Relaxed point defects in Cd2Mg2SeTe3 (Cm)

Each is one defect in a periodic cell, named by the atoms that it adds and removes. Nearby atoms may have rearranged, and its site needn't be the most stable one. Unless it was free, the lattice is the bulk crystal's, which may come from another functional.

Cd in place of one Te atom (Cd13Mg12Se6Te17, charge -3, atomic moments summing to 0.5 μB), relaxed in r2SCAN+rVV10:
48
Lattice="6.0762 -6.7554 7.6276 6.0762 6.7554 7.6276 -8.8236 -6.7554 7.6633" pbc="T T T"
Mg -0.731 -2.2 3.653
Te 1.958 -2.139 4.216
Te 2.1 2.029 4.283
Cd 2.704 -4.439 5.608
Te -2.025 -2.132 6.184
Cd 4.879 -1.548 7.613
Cd -1.372 -4.413 7.687
Cd 5.14 1.614 7.757
Cd -1.23 0 7.935
Te 1.556 -0.014 8.066
Te 1.424 -4.455 8.166
Te -6.065 -6.732 8.257
Mg 2.293 -6.744 9.473
Mg -5.316 -4.384 9.576
Mg 2.152 -2.189 9.659
Mg 2.1 2.162 9.652
Se 4.79 -6.745 9.992
Se -2.742 -4.402 9.994
Se 4.64 -2.3 10.306
Se 4.559 2.256 10.374
Mg -2.265 -6.72 11.206
Mg 5.459 -4.572 11.304
Mg -2.213 -2.283 11.432
Mg 5.304 -0.031 11.374
Te 0.637 -6.738 11.691
Te 8.068 -0.025 11.829
Te 0.541 -2.28 11.905
Te 0.516 2.273 11.912
Cd -4.627 -6.967 12.865
Cd 8.813 -2.352 13.244
Cd 1.241 -8.936 13.412
Cd 1.283 -4.565 13.427
Cd 1.257 -0.002 13.398
Te 4.103 -4.624 13.799
Te 4.06 -0.015 13.892
Te -3.386 -11.049 13.958
Cd -1.857 -6.626 14.028
Te -3.35 -2.484 13.977
Cd 4.73 -2.358 15.334
Te -0.19 -8.911 15.81
Te 7.531 -2.297 15.799
Te -0.012 -4.469 15.885
Mg 0.852 -6.739 17.171
Mg 0.849 -2.259 17.268
Se 3.412 -2.312 17.659
Se 3.351 -6.77 17.833
Mg 3.838 -4.491 19.059
Cd 3.276 -6.756 22.785

One interstitial Mg atom (Cd24Mg25Se12Te36, charge +2), relaxed in r2SCAN+rVV10:
97
Lattice="13.5262 0 7.6097 2.7473 0 -15.2908 1.3737 13.5109 -7.6454" pbc="T T T"
Te 6.072 11.308 -18.79
Cd 6.455 9.011 -17.298
Te 9.476 9.011 -16.794
Cd 9.974 6.644 -15.176
Cd 9.976 11.374 -15.174
Te 12.906 11.229 -14.778
Te 5.473 4.505 -14.736
Te 5.478 9.009 -14.716
Te 5.472 13.509 -14.735
Mg 6.299 2.263 -13.367
Mg 6.274 6.742 -13.36
Mg 6.277 11.274 -13.36
Mg 13.807 9.009 -13.225
Se 8.811 2.261 -12.862
Se 16.305 9.009 -12.851
Se 16.265 13.503 -12.893
Se 8.789 6.757 -12.825
Se 8.791 11.26 -12.825
Mg 16.861 11.28 -11.659
Mg 9.388 4.491 -11.646
Mg 9.38 9.008 -11.632
Te 12.117 4.544 -11.153
Te 12.117 13.476 -11.15
Te 4.671 2.263 -11.133
Te 4.679 6.757 -11.112
Te 12.099 9.011 -11.095
Te 4.68 11.257 -11.114
Cd 5.329 0.044 -9.582
Cd 12.832 2.299 -9.626
Cd 5.351 4.501 -9.6
Cd 12.81 6.758 -9.573
Cd 5.357 9.008 -9.597
Cd 12.813 11.262 -9.571
Te 8.131 0.045 -9.172
Te 15.6 2.265 -9.18
Te 15.592 6.757 -9.158
Te 15.596 11.259 -9.158
Te 8.136 4.498 -9.147
Te 8.141 9.01 -9.133
Cd 16.234 0.045 -7.578
Cd 8.752 2.273 -7.551
Cd 16.213 4.504 -7.582
Cd 8.757 6.746 -7.587
Cd 16.199 9.008 -7.585
Cd 8.757 11.273 -7.585
Te 11.551 2.239 -7.141
Te 4.113 4.488 -7.1
Te 11.542 6.751 -7.079
Te 4.124 9.012 -7.091
Te 11.544 11.267 -7.078
Mg 12.399 4.481 -5.763
Mg 4.928 6.742 -5.762
Mg 12.434 9.009 -5.81
Mg 4.928 11.281 -5.761
Mg 12.392 0.065 -5.703
Mg 4.925 2.244 -5.724
Se 7.437 2.246 -5.216
Se 14.896 4.499 -5.239
Se 7.438 6.742 -5.232
Se 14.904 9.009 -5.221
Se 7.438 11.277 -5.231
Mg 15.502 6.744 -4.058
Mg 7.95 9.009 -4.136
Mg 15.503 11.274 -4.06
Mg 8.014 0.015 -3.998
Mg 15.479 2.252 -4.042
Mg 8.013 4.493 -4.039
Te 3.298 2.246 -3.491
Te 10.741 4.446 -3.532
Te 3.327 6.713 -3.498
Te 10.734 9.013 -3.464
Cd 3.973 0.006 -1.958
Cd 11.459 2.211 -1.981
Cd 11.583 6.6 -2.023
Cd 11.585 11.424 -2.02
Cd 3.955 4.465 -1.938
Te 6.758 0.008 -1.501
Te 14.227 2.246 -1.532
Te 6.757 4.461 -1.529
Te 14.298 6.757 -1.504
Te 14.302 11.264 -1.505
Mg 9.457 9.011 -1.005
Cd 14.839 0.004 0.061
Cd 7.378 2.233 0.093
Cd 14.861 4.466 0.068
Cd 14.871 9.01 0.093
Te 2.738 0.023 0.544
Te 10.179 2.273 0.504
Te 10.158 6.792 0.511
Mg 11.025 0.029 1.882
Mg 11.02 4.446 1.941
Se 13.522 0.009 2.405
Se 13.518 4.517 2.399
Mg 6.638 0.014 3.608
Mg 14.106 2.255 3.602
Mg 14.115 6.738 3.634
Te 9.366 0.065 4.114

One interstitial Cd atom (Cd25Mg24Se12Te36, charge +2), relaxed in r2SCAN+rVV10:
97
Lattice="13.5262 0 7.6097 2.7473 0 -15.2908 1.3737 13.5109 -7.6454" pbc="T T T"
Te 6.094 11.312 -18.78
Cd 6.431 9.005 -17.308
Te 9.457 9.003 -16.792
Cd 9.995 6.643 -15.163
Cd 9.985 11.367 -15.17
Te 5.491 4.498 -14.723
Te 5.523 9.007 -14.706
Te 12.924 11.271 -14.749
Mg 6.323 2.255 -13.356
Mg 6.298 6.732 -13.344
Mg 6.299 11.279 -13.341
Mg 13.813 9.013 -13.245
Se 8.835 2.258 -12.853
Se 16.315 9.006 -12.854
Se 16.302 13.507 -12.887
Se 8.812 6.753 -12.811
Se 8.812 11.259 -12.812
Mg 16.887 11.275 -11.668
Mg 9.414 4.487 -11.635
Mg 9.401 9.006 -11.622
Te 4.701 2.263 -11.12
Te 12.146 4.531 -11.149
Te 4.703 6.757 -11.096
Te 12.122 9.008 -11.098
Te 4.704 11.252 -11.094
Te 12.145 13.481 -11.147
Cd 5.351 0.047 -9.563
Cd 12.853 2.284 -9.619
Cd 5.379 4.501 -9.586
Cd 12.85 6.754 -9.591
Cd 5.378 9.004 -9.573
Cd 12.852 11.261 -9.588
Cd 5.377 13.509 -9.582
Te 8.153 0.043 -9.167
Te 15.623 2.257 -9.175
Te 15.629 6.755 -9.159
Te 15.631 11.256 -9.162
Te 8.165 4.499 -9.134
Te 8.163 9.005 -9.121
Cd 16.254 0.028 -7.583
Cd 16.233 4.498 -7.581
Cd 8.79 6.748 -7.573
Cd 16.255 9.005 -7.59
Cd 8.79 11.261 -7.571
Cd 8.775 2.27 -7.542
Cd 1.356 9.007 -7.518
Te 4.12 0.001 -7.074
Te 11.574 2.247 -7.135
Te 4.133 4.489 -7.091
Te 11.581 6.743 -7.093
Te 4.135 9.008 -7.073
Te 11.58 11.266 -7.092
Mg 12.521 9.004 -5.882
Mg 12.427 4.485 -5.755
Mg 12.435 0.095 -5.685
Mg 4.951 2.247 -5.712
Mg 4.956 6.74 -5.749
Mg 4.959 11.27 -5.747
Se 7.462 2.242 -5.207
Se 14.922 4.497 -5.234
Se 7.465 6.737 -5.224
Se 14.96 9.005 -5.226
Se 7.467 11.271 -5.221
Mg 7.984 9.003 -4.124
Mg 15.528 11.272 -4.05
Mg 8.039 0.013 -3.988
Mg 15.512 2.253 -4.034
Mg 8.034 4.49 -4.03
Mg 15.527 6.738 -4.049
Te 3.331 2.237 -3.474
Te 10.76 4.447 -3.53
Te 3.346 6.698 -3.489
Te 10.786 9.003 -3.548
Cd 11.479 2.218 -1.974
Cd 11.582 6.61 -2.023
Cd 11.579 11.399 -2.029
Cd 3.984 4.452 -1.916
Te 6.79 -0.001 -1.486
Te 14.25 2.244 -1.53
Te 6.786 4.46 -1.518
Te 14.303 6.758 -1.506
Te 14.302 11.253 -1.509
Cd 9.493 9.007 -1.035
Cd 14.861 0.001 0.063
Cd 7.405 2.229 0.104
Cd 14.88 4.471 0.063
Te 10.203 2.258 0.511
Te 10.182 6.748 0.548
Te 2.76 0.011 0.56
Mg 11.054 0.017 1.888
Mg 11.065 4.409 1.963
Se 13.55 0.003 2.41
Se 13.559 4.504 2.406
Mg 6.66 0.01 3.614
Mg 14.141 2.246 3.613
Mg 14.139 6.737 3.625
Te 9.386 0.056 4.113

One Cd vacancy (Cd23Mg24Se12Te36, charge -2), relaxed in r2SCAN+rVV10:
95
Lattice="13.5262 0 7.6097 2.7473 0 -15.2908 1.3737 13.5109 -7.6454" pbc="T T T"
Te 6.081 11.26 -18.775
Cd 6.742 9.029 -17.238
Te 9.541 9.008 -16.781
Cd 10.173 6.751 -15.211
Cd 10.203 11.265 -15.199
Te 12.985 11.278 -14.78
Te 5.488 4.476 -14.717
Te 5.505 8.998 -14.722
Te 5.502 13.508 -14.724
Mg 6.305 2.131 -13.435
Mg 6.311 6.723 -13.373
Mg 13.801 9.042 -13.393
Mg 6.305 11.255 -13.335
Se 8.83 2.249 -12.862
Se 8.838 6.748 -12.86
Se 16.31 9.032 -12.898
Se 8.836 11.254 -12.86
Mg 9.428 4.487 -11.655
Mg 9.428 9.002 -11.654
Mg 16.858 11.347 -11.727
Te 4.704 2.25 -11.128
Te 12.15 4.482 -11.12
Te 4.704 6.756 -11.107
Te 12.159 9.007 -11.142
Te 4.693 11.286 -11.1
Cd 5.363 0 -9.596
Cd 13.02 2.24 -9.605
Cd 5.368 4.48 -9.592
Cd 12.856 6.746 -9.619
Cd 5.346 9.03 -9.578
Cd 12.857 11.268 -9.613
Cd 5.293 13.507 -9.42
Te 15.638 6.728 -9.153
Te 15.639 11.248 -9.152
Te 8.159 0 -9.138
Te 15.711 1.981 -9.051
Te 8.167 4.501 -9.136
Te 8.161 9.011 -9.143
Te 8.138 13.509 -9.145
Cd 16.196 4.339 -7.689
Cd 8.829 2.245 -7.553
Cd 8.798 6.758 -7.566
Cd 16.222 8.989 -7.568
Cd 8.792 11.271 -7.558
Te 11.61 2.234 -7.135
Te 4.132 4.51 -7.074
Te 11.596 6.746 -7.107
Te 4.117 9.033 -7.071
Te 11.594 11.253 -7.109
Te 3.866 13.508 -7.081
Mg 4.936 11.377 -5.789
Mg 12.49 0.001 -5.709
Mg 4.932 2.252 -5.69
Mg 12.425 4.469 -5.748
Mg 4.939 6.786 -5.725
Mg 12.406 8.999 -5.718
Se 14.936 0.001 -5.259
Se 14.934 4.48 -5.253
Se 7.463 2.255 -5.214
Se 7.466 6.762 -5.214
Se 14.918 8.991 -5.212
Se 7.46 11.26 -5.217
Se 14.916 13.509 -5.21
Mg 15.482 2.166 -4.08
Mg 8.042 -0.001 -3.997
Mg 8.055 4.507 -4.008
Mg 15.497 6.718 -4.041
Mg 8.057 9.021 -4.008
Mg 15.44 11.245 -3.915
Te 10.766 0 -3.498
Te 3.32 2.218 -3.453
Te 10.786 4.503 -3.495
Te 3.33 6.752 -3.46
Te 10.779 9.028 -3.473
Cd 11.482 2.242 -1.966
Cd 11.485 6.764 -1.971
Cd 11.649 11.271 -1.957
Cd 3.971 4.477 -1.932
Te 14.264 2.262 -1.505
Te 6.787 4.498 -1.497
Te 14.267 6.782 -1.506
Te 14.34 11.53 -1.405
Cd 14.826 9.173 -0.042
Cd 14.84 -0.001 0.09
Cd 7.416 2.237 0.088
Cd 14.849 4.52 0.079
Te 10.217 2.257 0.538
Te 10.223 6.765 0.54
Mg 11.03 -0.001 1.939
Mg 11.033 4.511 1.928
Se 13.544 4.517 2.435
Mg 6.693 -0.001 3.636
Mg 14.123 6.793 3.604
Mg 14.067 2.262 3.731
Te 9.401 -0.001 4.173

One Mg vacancy (Cd24Mg23Se12Te36, charge -2), relaxed in r2SCAN+rVV10:
95
Lattice="13.5262 0 7.6097 2.7473 0 -15.2908 1.3737 13.5109 -7.6454" pbc="T T T"
Te 6.093 11.285 -18.747
Cd 6.798 9.033 -17.239
Cd 6.939 13.509 -17.187
Te 9.698 13.508 -16.982
Te 9.572 9.037 -16.772
Cd 2.759 0.002 -15.177
Cd 10.151 6.772 -15.222
Cd 10.12 11.4 -15.243
Te 12.952 11.264 -14.768
Te 5.497 4.499 -14.728
Te 5.517 9.017 -14.732
Mg 6.331 6.755 -13.362
Mg 13.77 9.037 -13.389
Mg 6.424 2.271 -13.324
Mg 6.332 11.272 -13.343
Se 8.842 6.801 -12.862
Se 16.291 9.014 -12.864
Se 8.86 2.313 -12.79
Se 8.843 11.274 -12.844
Mg 9.414 4.512 -11.701
Mg 9.432 9.03 -11.651
Mg 16.907 11.268 -11.658
Te 4.72 2.223 -11.101
Te 12.154 4.481 -11.104
Te 4.705 6.747 -11.106
Te 12.163 9.015 -11.121
Te 4.706 11.263 -11.094
Cd 12.784 2.09 -9.684
Cd 5.424 4.475 -9.593
Cd 12.813 6.735 -9.604
Cd 5.405 9 -9.572
Cd 12.815 11.267 -9.565
Te 15.59 2.241 -9.151
Te 8.198 4.47 -9.127
Te 15.615 6.761 -9.148
Te 8.19 9.013 -9.144
Te 15.622 11.264 -9.15
Te 8.202 13.509 -9.088
Cd 8.747 2.107 -7.6
Cd 16.236 4.489 -7.58
Cd 8.777 6.733 -7.575
Cd 16.246 9.011 -7.567
Cd 8.719 11.238 -7.43
Te 4.146 0 -7.096
Te 11.577 2.247 -7.124
Te 4.144 4.494 -7.085
Te 11.583 6.756 -7.083
Te 4.124 9.012 -7.082
Te 11.567 11.273 -7.076
Mg 12.398 0.001 -5.751
Mg 4.959 2.238 -5.698
Mg 12.396 4.474 -5.744
Mg 4.959 6.756 -5.716
Mg 12.38 9.022 -5.712
Mg 5.05 11.241 -5.678
Se 14.92 0 -5.224
Se 7.47 2.234 -5.2
Se 14.917 4.497 -5.218
Se 7.469 6.709 -5.216
Se 14.914 9.007 -5.217
Se 7.486 11.198 -5.143
Mg 8.041 8.998 -4.055
Mg 8.043 -0.001 -3.964
Mg 15.534 2.243 -4.012
Mg 8.059 4.479 -4.008
Mg 15.505 6.75 -4.018
Mg 15.501 11.265 -4.002
Te 10.787 0 -3.483
Te 10.79 4.496 -3.476
Te 3.331 6.762 -3.461
Te 10.781 9.033 -3.456
Te 3.332 2.245 -3.449
Cd 11.441 6.777 -1.959
Cd 11.413 11.425 -2.037
Cd 4.05 -0.001 -1.896
Cd 11.442 2.244 -1.919
Cd 4.03 4.509 -1.928
Te 14.249 2.247 -1.504
Te 6.815 4.494 -1.5
Te 14.243 6.75 -1.502
Te 14.218 11.271 -1.505
Cd 14.869 0 0.097
Cd 14.873 4.5 0.079
Cd 14.863 9.023 0.066
Cd 7.344 2.269 0.213
Te 2.791 0 0.6
Te 10.193 2.238 0.569
Te 10.21 6.755 0.562
Mg 11.007 4.49 1.932
Mg 10.954 0.001 2.059
Se 13.523 0 2.433
Se 13.54 4.503 2.428
Mg 14.127 2.246 3.644
Mg 14.131 6.76 3.628
Te 9.116 0 4.078
